Relaxed point defects in InSb3Ga3As (P3m1)

Each is one defect in a periodic cell, named by the atoms that it adds and removes. Nearby atoms may have rearranged, and its site needn't be the most stable one. Unless it was free, the lattice is the bulk crystal's, which may come from another functional.

One As vacancy (As6Ga21In7Sb21, charge -3), relaxed in r2SCAN+rVV10:
55
Lattice="-8.5949 -7.4434 0 -10.7437 3.7217 0 0 0 -14.18" pbc="T T T"
Sb -8.55 -5.02 -11.493
Sb -8.587 2.473 -11.479
Sb -12.869 -4.985 -11.4
Sb -15.058 -1.27 -11.381
Sb -10.749 -1.267 -11.366
Sb -2.145 -1.276 -11.382
Sb -6.445 -1.248 -11.401
Ga -10.697 -6.21 -10.506
Ga -12.907 -2.493 -10.465
Ga -8.573 -2.543 -10.524
Ga -4.304 -2.509 -10.463
Ga -10.698 1.245 -10.482
Ga -6.462 1.256 -10.503
Ga -17.184 -2.516 -10.434
Sb -10.766 -6.217 -7.835
Sb -17.235 -2.505 -7.796
Sb -12.948 -2.482 -7.788
Sb -8.624 -2.481 -7.845
Sb -4.322 -2.515 -7.782
Sb -10.772 1.24 -7.814
Sb -6.45 1.236 -7.83
Ga -12.902 -4.986 -6.891
Ga -8.641 -4.972 -6.896
Ga -10.788 -1.263 -6.9
Ga -6.477 -1.266 -6.897
Ga -2.181 -1.266 -6.873
Ga -8.611 2.429 -6.886
Ga -15.12 -1.292 -6.81
Sb -8.532 -4.998 -4.268
Sb -8.577 2.544 -4.251
Sb -12.885 -4.97 -4.238
Sb -6.472 -1.267 -4.24
Sb -2.161 -1.261 -4.214
Sb -10.812 -1.236 -4.239
Sb -15.223 -1.332 -4.137
Ga -10.696 -6.177 -3.334
Ga -12.985 -2.459 -3.305
Ga -8.651 -2.498 -3.346
Ga -4.314 -2.533 -3.304
Ga -6.448 1.237 -3.349
Ga -10.691 1.263 -3.319
Ga -17.333 -2.543 -2.733
As -10.444 -6.124 -0.875
As -8.681 -2.403 -0.881
As -6.32 1.289 -0.892
As -10.555 1.398 -0.855
As -4.289 -2.605 -0.838
As -13.13 -2.362 -0.84
In -7.956 -4.945 -0.28
In -16.912 -4.399 -0.277
In -12.71 -4.9 -0.095
In -6.432 -1.215 -0.097
In -2.108 -1.226 -0.082
In -15.713 -1.516 -0.038
In -10.864 -1.122 -0.039

One As vacancy (As6Ga21In7Sb21, charge +1), relaxed in r2SCAN+rVV10:
55
Lattice="-8.5949 -7.4434 0 -10.7437 3.7217 0 0 0 -14.18" pbc="T T T"
In -2.171 -1.329 -14.172
In -10.771 -1.213 -14.149
Sb -8.592 2.552 -11.468
Sb -8.541 -4.981 -11.384
Sb -12.86 -4.947 -11.352
Sb -15.078 -1.249 -11.394
Sb -6.465 -1.195 -11.351
Sb -2.164 -1.25 -11.349
Sb -10.747 -1.221 -11.33
Ga -10.709 -6.191 -10.481
Ga -12.908 -2.451 -10.468
Ga -8.585 -2.475 -10.481
Ga -4.323 -2.47 -10.486
Ga -10.71 1.294 -10.497
Ga -6.452 1.313 -10.492
Ga -17.173 -2.469 -10.4
Sb -10.721 -6.199 -7.809
Sb -17.19 -2.482 -7.769
Sb -12.915 -2.464 -7.796
Sb -8.601 -2.498 -7.808
Sb -4.321 -2.486 -7.818
Sb -10.722 1.252 -7.819
Sb -6.456 1.268 -7.813
Ga -12.888 -4.975 -6.936
Ga -8.583 -4.989 -6.864
Ga -15.075 -1.254 -6.862
Ga -10.751 -1.253 -6.933
Ga -2.159 -1.269 -6.943
Ga -6.469 -1.241 -6.934
Ga -8.599 2.483 -6.874
Sb -12.872 -4.974 -4.275
Sb -10.748 -1.259 -4.266
Sb -6.468 -1.258 -4.271
Sb -2.173 -1.271 -4.281
Sb -8.597 -4.983 -4.173
Sb -15.045 -1.264 -4.179
Sb -8.593 2.426 -4.204
Ga -10.775 1.228 -3.357
Ga -6.398 1.229 -3.353
Ga -10.754 -6.238 -3.336
Ga -12.871 -2.498 -3.339
Ga -8.599 -2.465 -3.309
Ga -4.319 -2.466 -3.331
Ga -17.181 -2.532 -3.213
As -10.652 -6.267 -0.885
As -8.626 -2.564 -0.862
As -4.397 -2.527 -0.879
As -12.979 -2.424 -0.894
As -10.708 1.289 -0.915
As -6.393 1.344 -0.914
In -8.563 2.838 -0.215
In -8.342 -5.135 -0.07
In -15.307 -1.362 -0.081
In -12.783 -4.924 -0.004
In -6.524 -1.174 -0.007

One As vacancy (As6Ga21In7Sb21, charge -1), loosely relaxed in r2SCAN+rVV10:
55
Lattice="-8.5949 -7.4434 0 -10.7437 3.7217 0 0 0 -14.18" pbc="T T T"
In -10.723 -1.148 -14.177
Sb -8.498 -5.032 -11.601
Sb -12.868 -4.983 -11.371
Sb -15.077 -1.286 -11.431
Sb -2.144 -1.296 -11.359
Sb -6.441 -1.224 -11.367
Sb -8.575 2.448 -11.369
Sb -10.743 -1.255 -11.34
Ga -10.665 -6.201 -10.571
Ga -8.566 -2.546 -10.559
Ga -12.918 -2.481 -10.48
Ga -4.318 -2.515 -10.483
Ga -17.181 -2.512 -10.446
Ga -10.706 1.244 -10.426
Ga -6.438 1.264 -10.416
Sb -10.751 -6.202 -7.883
Sb -8.618 -2.461 -7.874
Sb -17.237 -2.451 -7.805
Sb -4.325 -2.493 -7.806
Sb -12.945 -2.446 -7.796
Sb -10.727 1.286 -7.754
Sb -6.476 1.283 -7.748
Ga -8.65 -4.941 -6.95
Ga -12.887 -4.96 -6.925
Ga -2.179 -1.252 -6.91
Ga -10.773 -1.232 -6.924
Ga -6.476 -1.245 -6.913
Ga -15.122 -1.257 -6.834
Ga -8.611 2.554 -6.769
Sb -12.915 -4.931 -4.268
Sb -8.669 -4.899 -4.319
Sb -10.799 -1.171 -4.26
Sb -6.492 -1.209 -4.253
Sb -2.197 -1.229 -4.242
Sb -15.174 -1.243 -4.15
Sb -8.626 2.678 -4.064
Ga -10.775 -6.175 -3.358
Ga -8.659 -2.422 -3.35
Ga -4.339 -2.458 -3.283
Ga -12.942 -2.435 -3.336
Ga -10.749 1.314 -3.307
Ga -6.466 1.297 -3.327
Ga -17.398 -2.204 -2.877
As -10.613 -6.295 -0.907
As -8.604 -2.518 -0.892
As -12.928 -2.436 -0.878
As -6.33 1.204 -0.88
As -10.555 1.383 -0.855
As -4.32 -2.788 -0.836
In -8.186 -5.157 -0.469
In -12.75 -4.965 -0.051
In -15.438 -1.8 -0.111
In -16.866 -4.566 -0.033
In -2.141 -1.387 -0.03
In -6.385 -1.312 -0.044

One As vacancy (As6Ga21In7Sb21, charge -2, atomic moments summing to 0.5 μB), loosely relaxed in r2SCAN+rVV10:
55
Lattice="-8.5949 -7.4434 0 -10.7437 3.7217 0 0 0 -14.18" pbc="T T T"
Sb -8.528 -5.022 -11.533
Sb -12.871 -4.983 -11.385
Sb -15.077 -1.278 -11.408
Sb -10.748 -1.257 -11.355
Sb -2.145 -1.283 -11.371
Sb -6.445 -1.237 -11.388
Sb -8.581 2.462 -11.438
Ga -10.685 -6.203 -10.532
Ga -12.915 -2.484 -10.477
Ga -8.572 -2.54 -10.539
Ga -4.312 -2.51 -10.477
Ga -10.7 1.25 -10.456
Ga -6.453 1.26 -10.465
Ga -17.187 -2.518 -10.437
Sb -10.762 -6.211 -7.85
Sb -8.621 -2.481 -7.856
Sb -17.234 -2.486 -7.797
Sb -12.946 -2.472 -7.794
Sb -4.324 -2.51 -7.797
Sb -10.754 1.256 -7.786
Sb -6.464 1.253 -7.794
Ga -12.899 -4.978 -6.901
Ga -8.643 -4.965 -6.916
Ga -10.781 -1.256 -6.913
Ga -6.477 -1.262 -6.91
Ga -2.183 -1.261 -6.889
Ga -15.116 -1.28 -6.824
Ga -8.612 2.479 -6.83
Sb -8.584 -4.954 -4.285
Sb -10.803 -1.207 -4.251
Sb -6.482 -1.244 -4.253
Sb -12.89 -4.953 -4.246
Sb -2.177 -1.246 -4.225
Sb -8.595 2.589 -4.162
Sb -15.19 -1.289 -4.148
Ga -10.721 -6.178 -3.34
Ga -8.654 -2.461 -3.346
Ga -4.325 -2.495 -3.296
Ga -12.96 -2.448 -3.315
Ga -10.724 1.285 -3.307
Ga -6.445 1.257 -3.334
Ga -17.345 -2.393 -2.805
As -10.511 -6.19 -0.885
As -13.052 -2.389 -0.854
As -8.649 -2.447 -0.885
As -6.322 1.25 -0.884
As -10.566 1.396 -0.853
As -4.31 -2.682 -0.839
In -8.034 -5.039 -0.365
In -16.898 -4.471 -0.177
In -12.728 -4.926 -0.073
In -15.604 -1.641 -0.089
In -6.417 -1.255 -0.074
In -2.132 -1.287 -0.057
In -10.805 -1.13 -0.021

One Sb vacancy (As7Ga21In7Sb20, charge +3), relaxed in r2SCAN+rVV10:
55
Lattice="-8.5949 -7.4434 0 -10.7437 3.7217 0 0 0 -14.18" pbc="T T T"
In -10.771 -1.256 -14.158
In -8.595 2.42 -14.152
In -12.941 -4.956 -14.15
In -2.147 -1.28 -14.135
In -15.029 -1.234 -14.135
In -6.427 -1.233 -14.149
Sb -8.584 -4.967 -11.388
Sb -10.741 -1.239 -11.353
Sb -12.894 -4.957 -11.347
Sb -2.127 -1.257 -11.333
Sb -15.025 -1.241 -11.334
Sb -6.424 -1.237 -11.341
Sb -8.579 2.461 -11.344
Ga -10.738 -6.196 -10.515
Ga -17.167 -2.483 -10.506
Ga -12.872 -2.469 -10.48
Ga -8.58 -2.463 -10.512
Ga -4.275 -2.473 -10.479
Ga -10.715 1.244 -10.473
Ga -6.426 1.249 -10.465
Sb -10.806 -6.227 -7.831
Sb -17.131 -2.506 -7.824
Sb -12.887 -2.467 -7.837
Sb -4.292 -2.464 -7.832
Sb -8.591 -2.391 -7.823
Sb -10.739 1.245 -7.824
Sb -6.452 1.259 -7.818
Ga -8.603 -4.958 -7.439
Ga -12.922 -4.945 -6.956
Ga -2.143 -1.276 -6.952
Ga -15.021 -1.228 -6.959
Ga -10.777 -1.24 -6.94
Ga -6.418 -1.232 -6.949
Ga -8.61 2.449 -6.938
Sb -12.905 -4.896 -4.315
Sb -6.38 -1.258 -4.305
Sb -2.119 -1.261 -4.306
Sb -15.024 -1.18 -4.308
Sb -10.829 -1.23 -4.294
Sb -8.602 2.418 -4.294
Ga -12.929 -2.464 -3.289
Ga -4.278 -2.47 -3.275
Ga -10.748 1.247 -3.283
Ga -6.408 1.228 -3.348
Ga -11.138 -6.41 -3.202
Ga -16.775 -2.716 -3.185
Ga -8.604 -1.998 -3.204
As -10.787 -6.22 -0.851
As -12.908 -2.478 -0.866
As -8.591 -2.464 -0.865
As -4.297 -2.479 -0.857
As -10.752 1.23 -0.864
As -6.447 1.235 -0.91
As -17.167 -2.509 -0.843
In -8.608 -4.985 -0.049

One Sb vacancy (As7Ga21In7Sb20, charge -3), relaxed in r2SCAN+rVV10:
55
Lattice="-8.5949 -7.4434 0 -10.7437 3.7217 0 0 0 -14.18" pbc="T T T"
In -15.056 -1.267 -14.17
In -6.471 -1.262 -14.156
In -10.714 -1.225 -14.167
In -12.801 -4.992 -14.142
In -2.129 -1.172 -14.141
In -8.465 -4.929 -13.492
Sb -12.633 -5.078 -11.298
Sb -6.663 -1.417 -11.325
Sb -15.354 -1.258 -11.347
Sb -10.849 -1.318 -11.346
Sb -2.091 -1.028 -11.298
Sb -8.54 2.49 -11.347
Ga -7.23 -6.092 -10.813
Ga -8.912 -3.219 -10.756
Ga -13.097 -2.539 -10.558
Ga -4.324 -2.437 -10.527
Ga -6.372 1.132 -10.494
Ga -10.745 1.205 -10.548
Ga -9.946 -5.78 -10.448
Sb -8.624 -2.529 -7.95
Sb -17.266 -2.441 -7.987
Sb -12.927 -2.474 -7.855
Sb -10.683 -6.162 -7.827
Sb -4.3 -2.453 -7.832
Sb -10.735 1.226 -7.841
Sb -6.444 1.246 -7.82
Ga -15.107 -1.265 -6.973
Ga -6.514 -1.278 -6.951
Ga -8.611 2.54 -6.964
Ga -12.868 -4.975 -6.93
Ga -10.721 -1.295 -6.94
Ga -2.132 -1.226 -6.927
Ga -8.566 -4.948 -6.827
Sb -12.844 -4.966 -4.254
Sb -10.726 -1.252 -4.268
Sb -15.035 -1.237 -4.292
Sb -6.445 -1.248 -4.277
Sb -2.124 -1.217 -4.251
Sb -8.573 2.495 -4.282
Sb -8.556 -4.948 -4.203
Ga -6.412 1.249 -3.358
Ga -10.683 -6.175 -3.258
Ga -17.151 -2.472 -3.302
Ga -12.883 -2.466 -3.342
Ga -8.577 -2.461 -3.283
Ga -4.277 -2.465 -3.343
Ga -10.714 1.248 -3.348
As -12.876 -2.472 -0.88
As -4.268 -2.462 -0.878
As -17.239 -2.435 -0.866
As -6.38 1.241 -0.889
As -10.72 1.278 -0.889
As -10.568 -6.104 -0.804
As -8.596 -2.549 -0.839
In -8.534 2.503 0.001

One Sb vacancy (As7Ga21In7Sb20, charge +1), loosely relaxed in r2SCAN+rVV10:
55
Lattice="-8.5949 -7.4434 0 -10.7437 3.7217 0 0 0 -14.18" pbc="T T T"
In -8.597 2.446 -14.174
Sb -12.868 -4.97 -11.36
Sb -2.184 -1.256 -11.366
Sb -14.976 -1.199 -11.351
Sb -6.47 -1.245 -11.358
Sb -8.676 -4.916 -11.349
Sb -10.749 -1.262 -11.334
Sb -8.603 2.395 -11.325
Ga -17.195 -2.467 -10.929
Ga -10.796 1.234 -10.451
Ga -6.394 1.243 -10.453
Ga -10.75 -6.238 -10.411
Ga -12.876 -2.504 -10.418
Ga -8.589 -2.438 -10.376
Ga -4.331 -2.438 -10.407
Sb -10.559 -6.242 -7.772
Sb -4.407 -2.557 -7.766
Sb -13.075 -2.404 -7.782
Sb -10.717 1.294 -7.815
Sb -6.35 1.353 -7.817
Sb -8.635 -2.629 -7.743
Ga -8.09 -5.253 -6.938
Ga -12.729 -4.908 -6.914
Ga -15.46 -1.404 -6.915
Ga -2.171 -1.306 -6.889
Ga -10.798 -1.228 -6.876
Ga -6.537 -1.182 -6.926
Ga -8.56 2.706 -6.911
Sb -8.532 -4.981 -4.285
Sb -12.847 -4.946 -4.266
Sb -15.076 -1.253 -4.265
Sb -2.157 -1.256 -4.254
Sb -6.461 -1.198 -4.272
Sb -8.583 2.545 -4.251
Sb -10.741 -1.226 -4.244
Ga -10.708 -6.202 -3.388
Ga -12.892 -2.462 -3.363
Ga -8.576 -2.476 -3.382
Ga -4.325 -2.467 -3.389
Ga -10.73 1.268 -3.366
Ga -6.416 1.286 -3.369
Ga -17.181 -2.438 -3.222
As -10.736 -6.204 -0.924
As -12.9 -2.478 -0.9
As -8.602 -2.476 -0.917
As -4.318 -2.464 -0.927
As -10.746 1.237 -0.9
As -6.439 1.251 -0.902
As -17.188 -2.481 -0.79
In -12.882 -4.972 -0.018
In -8.619 -4.956 -0.016
In -10.752 -1.257 -0.002
In -2.159 -1.253 -0.027
In -15.028 -1.219 -0.014
In -6.464 -1.248 -0.016

One Sb vacancy (As7Ga21In7Sb20, charge -1), relaxed in r2SCAN+rVV10:
55
Lattice="-8.5949 -7.4434 0 -10.7437 3.7217 0 0 0 -14.18" pbc="T T T"
In -2.13 -1.177 -14.174
In -8.585 2.529 -14.152
In -12.856 -4.939 -14.137
In -15.077 -1.208 -14.145
In -8.616 -4.633 -13.67
Sb -10.855 -1.366 -11.378
Sb -6.515 -1.292 -11.37
Sb -12.575 -5.099 -11.306
Sb -15.374 -1.304 -11.32
Sb -2.054 -1.288 -11.343
Sb -8.507 2.509 -11.327
Ga -8.679 -3.011 -11.065
Ga -10.049 -6.219 -10.471
Ga -7.186 -6.164 -10.508
Ga -13.091 -2.582 -10.507
Ga -4.321 -2.511 -10.474
Ga -10.629 1.127 -10.493
Ga -6.312 1.209 -10.429
Sb -8.598 -2.645 -8.121
Sb -17.241 -2.494 -7.859
Sb -10.672 -6.228 -7.834
Sb -12.945 -2.517 -7.827
Sb -4.278 -2.488 -7.804
Sb -10.706 1.187 -7.814
Sb -6.437 1.211 -7.778
Ga -10.698 -1.363 -7.035
Ga -6.52 -1.344 -7.011
Ga -12.853 -5.017 -6.918
Ga -15.092 -1.272 -6.911
Ga -2.11 -1.273 -6.895
Ga -8.598 2.486 -6.893
Ga -8.585 -4.983 -6.837
Sb -10.74 -1.251 -4.343
Sb -6.464 -1.244 -4.317
Sb -12.837 -4.973 -4.245
Sb -8.58 -4.918 -4.207
Sb -15.07 -1.242 -4.236
Sb -2.122 -1.199 -4.226
Sb -8.58 2.54 -4.222
Ga -12.89 -2.461 -3.373
Ga -4.287 -2.447 -3.371
Ga -10.712 1.246 -3.385
Ga -6.422 1.264 -3.388
Ga -8.601 -2.429 -3.336
Ga -10.674 -6.146 -3.231
Ga -17.22 -2.412 -3.206
As -12.924 -2.438 -0.905
As -4.285 -2.421 -0.906
As -8.609 -2.344 -0.887
As -10.73 1.31 -0.923
As -6.418 1.329 -0.92
As -10.612 -6.069 -0.745
As -17.323 -2.354 -0.723
In -10.802 -1.163 -0.009
In -6.424 -1.153 -0.008

One Sb vacancy (As7Ga21In7Sb20, charge -2, atomic moments summing to 0.6 μB), relaxed in r2SCAN+rVV10:
55
Lattice="-8.5949 -7.4434 0 -10.7437 3.7217 0 0 0 -14.18" pbc="T T T"
In -15.068 -1.251 -14.162
In -10.761 -1.207 -14.17
In -6.456 -1.224 -14.165
In -2.134 -1.192 -14.152
In -8.563 2.499 -14.164
In -12.834 -4.974 -14.136
In -8.568 -4.818 -13.614
Sb -10.843 -1.334 -11.354
Sb -12.59 -5.08 -11.301
Sb -6.624 -1.368 -11.342
Sb -15.354 -1.268 -11.336
Sb -2.072 -1.117 -11.317
Sb -8.517 2.491 -11.334
Ga -8.826 -3.189 -10.866
Ga -7.144 -6.139 -10.603
Ga -9.918 -5.938 -10.521
Ga -13.086 -2.551 -10.539
Ga -4.33 -2.45 -10.507
Ga -10.7 1.178 -10.526
Ga -6.338 1.155 -10.468
Sb -8.622 -2.566 -8.006
Sb -10.672 -6.172 -7.871
Sb -17.252 -2.455 -7.892
Sb -12.936 -2.481 -7.847
Sb -4.294 -2.457 -7.821
Sb -10.727 1.222 -7.831
Sb -6.444 1.236 -7.804
Ga -10.721 -1.308 -6.974
Ga -6.521 -1.3 -6.973
Ga -12.861 -4.984 -6.941
Ga -15.093 -1.252 -6.935
Ga -2.126 -1.224 -6.926
Ga -8.608 2.516 -6.925
Ga -8.593 -4.95 -6.826
Sb -12.838 -4.968 -4.265
Sb -15.049 -1.239 -4.259
Sb -10.73 -1.247 -4.296
Sb -6.449 -1.246 -4.293
Sb -8.57 -4.935 -4.202
Sb -2.121 -1.21 -4.25
Sb -8.57 2.511 -4.25
Ga -12.882 -2.467 -3.36
Ga -4.278 -2.456 -3.353
Ga -10.712 1.25 -3.361
Ga -6.407 1.254 -3.37
Ga -10.685 -6.166 -3.26
Ga -17.186 -2.448 -3.262
Ga -8.584 -2.446 -3.305
As -12.901 -2.467 -0.895
As -8.608 -2.466 -0.859
As -4.281 -2.454 -0.888
As -10.728 1.28 -0.903
As -6.401 1.271 -0.901
As -10.615 -6.114 -0.798
As -17.275 -2.417 -0.803

One Sb vacancy (As7Ga21In7Sb20, charge -4, atomic moments summing to 0.6 μB), relaxed in r2SCAN+rVV10:
55
Lattice="-8.5949 -7.4434 0 -10.7437 3.7217 0 0 0 -14.18" pbc="T T T"
In -15.065 -1.274 -14.155
In -12.853 -4.998 -14.132
In -6.488 -1.263 -14.143
In -10.706 -1.24 -14.136
In -2.161 -1.197 -14.137
In -8.565 2.516 -14.135
In -8.556 -4.974 -13.469
Sb -12.702 -5.031 -11.3
Sb -10.657 -1.364 -11.312
Sb -15.244 -1.256 -11.333
Sb -6.621 -1.339 -11.316
Sb -2.083 -1.094 -11.305
Sb -8.573 2.617 -11.302
Ga -7.214 -5.848 -10.774
Ga -8.668 -3.354 -10.755
Ga -10.014 -5.821 -10.617
Ga -12.969 -2.472 -10.56
Ga -4.3 -2.422 -10.558
Ga -10.698 1.192 -10.571
Ga -6.416 1.222 -10.527
Sb -17.252 -2.442 -7.956
Sb -10.69 -6.171 -7.89
Sb -8.618 -2.535 -7.943
Sb -12.913 -2.472 -7.847
Sb -4.301 -2.467 -7.846
Sb -10.739 1.229 -7.849
Sb -6.449 1.241 -7.831
Ga -15.102 -1.274 -6.956
Ga -6.512 -1.291 -6.959
Ga -8.609 2.53 -6.958
Ga -12.858 -4.99 -6.946
Ga -10.713 -1.289 -6.933
Ga -2.144 -1.219 -6.945
Ga -8.587 -4.967 -6.84
Sb -12.864 -4.97 -4.265
Sb -10.73 -1.257 -4.258
Sb -6.45 -1.252 -4.28
Sb -15.042 -1.246 -4.278
Sb -2.134 -1.235 -4.264
Sb -8.589 2.488 -4.275
Sb -8.578 -4.965 -4.209
Ga -6.431 1.248 -3.354
Ga -10.715 -6.194 -3.267
Ga -17.168 -2.479 -3.288
Ga -12.886 -2.474 -3.33
Ga -8.581 -2.477 -3.279
Ga -4.285 -2.472 -3.342
Ga -10.724 1.241 -3.329
As -12.882 -2.476 -0.872
As -4.298 -2.475 -0.883
As -6.429 1.24 -0.891
As -10.737 1.268 -0.872
As -10.634 -6.129 -0.822
As -8.603 -2.575 -0.837
As -17.268 -2.427 -0.85

One Ga vacancy (As7Ga20In7Sb21, charge -3), relaxed in r2SCAN+rVV10:
55
Lattice="-8.5949 -7.4434 0 -10.7437 3.7217 0 0 0 -14.18" pbc="T T T"
In -10.759 -1.246 -14.165
In -12.899 -4.975 -14.143
In -6.458 -1.243 -14.142
In -2.174 -1.248 -14.143
In -8.614 -4.968 -14.03
In -15.039 -1.245 -14.03
In -8.605 2.474 -14.028
Sb -12.895 -4.953 -11.315
Sb -6.435 -1.274 -11.314
Sb -10.727 -1.228 -11.341
Sb -2.133 -1.221 -11.317
Sb -8.312 -5.131 -11.235
Sb -15.316 -1.413 -11.242
Sb -8.562 2.804 -11.227
Ga -10.646 -6.11 -10.527
Ga -8.604 -2.599 -10.541
Ga -4.247 -2.597 -10.547
Ga -12.97 -2.376 -10.549
Ga -10.614 1.31 -10.539
Ga -6.533 1.274 -10.539
Sb -17.206 -2.483 -8.09
Sb -10.723 -6.189 -7.835
Sb -12.925 -2.455 -7.844
Sb -8.615 -2.516 -7.842
Sb -4.301 -2.519 -7.846
Sb -10.715 1.26 -7.839
Sb -6.481 1.256 -7.841
Ga -12.9 -4.977 -6.963
Ga -6.461 -1.264 -6.968
Ga -2.161 -1.266 -6.957
Ga -8.507 -5.045 -6.922
Ga -15.158 -1.324 -6.939
Ga -10.758 -1.254 -6.944
Ga -8.603 2.581 -6.924
Sb -12.885 -4.966 -4.285
Sb -8.58 -4.974 -4.257
Sb -15.048 -1.246 -4.27
Sb -10.738 -1.245 -4.273
Sb -6.443 -1.245 -4.288
Sb -2.139 -1.248 -4.28
Sb -8.588 2.488 -4.256
Ga -10.731 -6.195 -3.341
Ga -17.176 -2.473 -3.289
Ga -12.89 -2.471 -3.347
Ga -8.583 -2.482 -3.341
Ga -4.287 -2.476 -3.343
Ga -10.725 1.249 -3.333
Ga -6.437 1.249 -3.341
As -10.742 -6.192 -0.885
As -17.197 -2.469 -0.851
As -12.915 -2.475 -0.89
As -8.603 -2.488 -0.883
As -4.313 -2.494 -0.884
As -10.747 1.262 -0.877
As -6.468 1.255 -0.882

One Ga vacancy (As7Ga20In7Sb21, charge -2, atomic moments summing to 0.6 μB), relaxed in r2SCAN+rVV10:
55
Lattice="-8.5949 -7.4434 0 -10.7437 3.7217 0 0 0 -14.18" pbc="T T T"
In -12.892 -4.974 -14.155
In -10.759 -1.24 -14.173
In -6.458 -1.24 -14.156
In -2.162 -1.248 -14.161
In -8.595 -4.965 -14.057
In -15.069 -1.257 -14.092
In -8.59 2.464 -14.043
Sb -8.267 -5.113 -11.254
Sb -12.853 -4.976 -11.323
Sb -15.327 -1.383 -11.283
Sb -6.483 -1.253 -11.323
Sb -2.135 -1.263 -11.328
Sb -10.784 -1.223 -11.341
Sb -8.54 2.823 -11.243
Ga -10.616 -6.172 -10.488
Ga -8.645 -2.601 -10.519
Ga -4.319 -2.572 -10.496
Ga -13.007 -2.439 -10.495
Ga -10.61 1.303 -10.509
Ga -6.522 1.274 -10.521
Sb -17.201 -2.475 -8.115
Sb -10.708 -6.187 -7.819
Sb -12.93 -2.456 -7.819
Sb -8.614 -2.51 -7.833
Sb -4.307 -2.51 -7.821
Sb -10.708 1.266 -7.829
Sb -6.477 1.26 -7.837
Ga -12.896 -4.977 -6.955
Ga -6.466 -1.248 -6.95
Ga -8.487 -5.028 -6.915
Ga -15.162 -1.315 -6.927
Ga -2.151 -1.258 -6.947
Ga -10.751 -1.242 -6.938
Ga -8.592 2.601 -6.922
Sb -12.88 -4.967 -4.283
Sb -8.578 -4.973 -4.259
Sb -15.048 -1.245 -4.269
Sb -10.743 -1.249 -4.273
Sb -6.447 -1.244 -4.279
Sb -2.138 -1.249 -4.276
Sb -8.584 2.484 -4.262
Ga -10.725 -6.196 -3.343
Ga -17.177 -2.479 -3.314
Ga -12.896 -2.474 -3.348
Ga -8.588 -2.484 -3.344
Ga -4.29 -2.477 -3.346
Ga -10.722 1.245 -3.341
Ga -6.433 1.25 -3.348
As -10.731 -6.189 -0.882
As -17.208 -2.491 -0.879
As -12.915 -2.472 -0.886
As -8.604 -2.484 -0.885
As -4.309 -2.488 -0.884
As -10.735 1.262 -0.883
As -6.455 1.254 -0.89

One In vacancy (As7Ga21In6Sb21, charge -3), relaxed in r2SCAN+rVV10:
55
Lattice="-8.5949 -7.4434 0 -10.7437 3.7217 0 0 0 -14.18" pbc="T T T"
Sb -8.595 -4.98 -11.707
Sb -12.869 -4.991 -11.39
Sb -15.067 -1.26 -11.387
Sb -10.714 -1.265 -11.385
Sb -6.473 -1.259 -11.388
Sb -2.146 -1.216 -11.385
Sb -8.585 2.505 -11.387
Ga -10.627 -6.129 -10.502
Ga -8.583 -2.617 -10.503
Ga -12.889 -2.479 -10.509
Ga -4.286 -2.472 -10.505
Ga -17.294 -2.41 -10.5
Ga -10.73 1.243 -10.508
Ga -6.438 1.245 -10.488
Sb -10.737 -6.188 -7.824
Sb -17.208 -2.468 -7.823
Sb -12.903 -2.479 -7.828
Sb -8.605 -2.493 -7.827
Sb -4.303 -2.473 -7.826
Sb -10.748 1.246 -7.826
Sb -6.451 1.243 -7.815
Ga -12.893 -4.981 -6.886
Ga -8.605 -4.978 -6.851
Ga -15.059 -1.256 -6.895
Ga -10.751 -1.258 -6.897
Ga -6.469 -1.265 -6.895
Ga -2.158 -1.243 -6.892
Ga -8.606 2.476 -6.89
Sb -12.861 -4.966 -4.231
Sb -8.585 -4.961 -4.215
Sb -6.456 -1.252 -4.24
Sb -15.051 -1.248 -4.239
Sb -10.723 -1.242 -4.24
Sb -2.141 -1.212 -4.233
Sb -8.589 2.506 -4.235
Ga -12.883 -2.46 -3.312
Ga -4.281 -2.469 -3.321
Ga -10.731 1.256 -3.311
Ga -6.433 1.253 -3.333
Ga -10.723 -6.184 -3.195
Ga -17.177 -2.463 -3.199
Ga -8.589 -2.47 -3.222
As -12.896 -2.475 -0.852
As -4.316 -2.488 -0.862
As -6.441 1.231 -0.873
As -10.747 1.278 -0.851
As -10.441 -6.025 -0.771
As -8.638 -2.792 -0.8
As -17.487 -2.314 -0.779
In -12.775 -5.059 -0.089
In -15.162 -1.336 -0.079
In -10.642 -1.27 -0.078
In -6.594 -1.32 -0.086
In -2.191 -1.106 -0.078
In -8.568 2.615 -0.083

One interstitial As atom (As8Ga21In7Sb21, charge +1), loosely relaxed in r2SCAN+rVV10:
57
Lattice="-8.5949 -7.4434 0 -10.7437 3.7217 0 0 0 -14.18" pbc="T T T"
In -12.867 -4.935 -14.15
In -2.036 -1.158 -14.164
In -8.579 -4.839 -14.137
In -10.552 -1.281 -14.145
In -6.334 -1.181 -14.14
In -8.596 2.316 -14.115
Sb -15.038 -1.24 -11.38
Sb -12.872 -4.944 -11.343
Sb -8.589 -4.94 -11.329
Sb -10.722 -1.246 -11.341
Sb -6.418 -1.237 -11.334
Sb -2.14 -1.237 -11.348
Sb -8.576 2.49 -11.319
Ga -10.733 -6.194 -10.462
Ga -17.179 -2.448 -10.463
Ga -10.739 1.245 -10.482
Ga -6.4 1.253 -10.467
Ga -12.884 -2.455 -10.446
Ga -4.275 -2.485 -10.432
Ga -8.569 -2.446 -10.448
Sb -10.767 -6.218 -7.818
Sb -17.209 -2.503 -7.8
Sb -12.889 -2.488 -7.779
Sb -8.581 -2.462 -7.813
Sb -4.287 -2.508 -7.756
Sb -10.774 1.213 -7.844
Sb -6.411 1.226 -7.831
Ga -8.635 -4.965 -6.979
Ga -8.606 2.393 -7.033
Ga -12.894 -4.982 -6.893
Ga -15.068 -1.312 -6.872
Ga -10.737 -1.263 -6.906
Ga -6.435 -1.257 -6.91
Ga -2.14 -1.261 -6.895
Sb -8.612 2.36 -4.408
Sb -8.732 -4.817 -4.344
Sb -10.703 -1.215 -4.262
Sb -6.399 -1.16 -4.266
Sb -12.89 -4.917 -4.246
Sb -2.104 -1.21 -4.247
Sb -15.03 -1.2 -4.111
Ga -17.474 -2.598 -3.713
Ga -8.521 -2.371 -3.354
Ga -10.763 -6.171 -3.313
Ga -12.784 -2.452 -3.301
Ga -4.274 -2.38 -3.327
Ga -10.728 1.253 -3.333
Ga -6.433 1.332 -3.349
As -15.651 -2.759 -1.792
As -18.046 -2.965 -1.28
As -10.726 -6.123 -0.866
As -8.417 -2.425 -0.916
As -4.187 -2.332 -0.895
As -10.738 1.166 -0.884
As -6.403 1.287 -0.902
As -12.667 -2.465 -0.843
In -14.758 -1.047 -0.001
